Relaxed crystal structures

ScCoP (Pnma), relaxed in r2SCAN:
{"group": "Pnma", "cell": {"a": 6.261, "b": 3.785, "c": 6.927}, "sites": [["Sc", "4c", 0.0107, 0.25, 0.1886], ["Co", "4c", 0.15, 0.25, 0.5618], ["P", "4c", 0.2817, 0.25, 0.8862]]}

CaRhP (Pnma), relaxed in r2SCAN:
{"group": "Pnma", "cell": {"a": 6.839, "b": 4.084, "c": 7.534}, "sites": [["Ca", "4c", 0.0121, 0.25, 0.1844], ["Rh", "4c", 0.1391, 0.25, 0.5564], ["P", "4c", 0.2943, 0.25, 0.8986]]}

TiRhP (Pnma), relaxed in PBEsol:
{"group": "Pnma", "cell": {"a": 6.177, "b": 3.66, "c": 7.127}, "sites": [["Ti", "4c", 0.0287, 0.25, 0.1759], ["Rh", "4c", 0.1455, 0.25, 0.5636], ["P", "4c", 0.2554, 0.25, 0.8759]]}

ScCoP (Pnma), relaxed in PBEsol:
{"group": "Pnma", "cell": {"a": 6.195, "b": 3.708, "c": 6.905}, "sites": [["Sc", "4c", 0.0163, 0.25, 0.1848], ["Co", "4c", 0.1463, 0.25, 0.5614], ["P", "4c", 0.2803, 0.25, 0.8854]]}

BaCaP (Pnma), relaxed in r2SCAN:
{"group": "Pnma", "cell": {"a": 8.434, "b": 4.76, "c": 8.911}, "sites": [["Ba", "4c", 0.0119, 0.25, 0.1729], ["Ca", "4c", 0.1544, 0.25, 0.5736], ["P", "4c", 0.2968, 0.25, 0.8924]]}

ZrNiP (Pnma), relaxed in PBEsol:
{"group": "Pnma", "cell": {"a": 6.295, "b": 3.704, "c": 7.099}, "sites": [["Zr", "4c", 0.0176, 0.25, 0.1842], ["Ni", "4c", 0.1545, 0.25, 0.5665], ["P", "4c", 0.2802, 0.25, 0.8905]]}

TiPdP (Pnma), relaxed in r2SCAN:
{"group": "Pnma", "cell": {"a": 6.269, "b": 3.743, "c": 7.351}, "sites": [["Ti", "4c", 0.0333, 0.25, 0.1701], ["Pd", "4c", 0.1445, 0.25, 0.5647], ["P", "4c", 0.2453, 0.25, 0.8746]]}

NbCoP (Pnma), relaxed in PBEsol:
{"group": "Pnma", "cell": {"a": 6.07, "b": 3.568, "c": 6.882}, "sites": [["Nb", "4c", 0.0253, 0.25, 0.1729], ["Co", "4c", 0.146, 0.25, 0.5617], ["P", "4c", 0.2785, 0.25, 0.88]]}
